Computed properties of Sc2InBi3 (P-6m2)

This crystal was built from Sc2AlAs3 (P-6m2; itself a randomly generated crystal) by replacing As by Bi, then replacing Al by In.

Structure relaxed by PBE in the program VASP. Relaxed separately: the machine-learned potential PET-OMat-S.

Computing times, on virtual CPUs of a shared server
Method | k-points | One run
PBE (VASP) | 11×11×4 | 2.7 min on 1 CPU
PET-OMat-S | n/a | under 1 s on 1 CPU
One run is the wall time to compute the 6-atom cell from scratch, at fixed geometry with those k-points, plus any analysis of its bands, orbitals and charges, which differs between methods.

A machine-learned potential finds that this structure, once disturbed, distorts and gains at least 13 meV per atom. The density of states is a broadened average over interpolated bands, and can be 20% or more from the value at the Fermi level itself.

Property | Method and value
Formation energy (eV/atom) | PBE gives −0.320, PET-OMat-S gives −0.283
Volume per atom (Å³) | PBE gives 29.74, PET-OMat-S gives 30.10
Bulk modulus (GPa) | PET-OMat-S gives 43
Density of states at E_F (states/eV per atom) | PBE gives 0.52

It has no band gap in PBE, and the states at the Fermi level are mainly Sc d and Bi p.

At 0 K, PET-OMat-S finds no imaginary vibration in a supercell of 24 atoms.

The crystal is hexagonal, P-6m2 (No. 187), with a = 4.490 Å, c = 10.220 Å. Its sites are In 1f (2/3, 1/3, 1/2); Sc 2i (2/3, 1/3, 0.1683); Bi 2h (1/3, 2/3, 0.3148), 1a (0, 0, 0).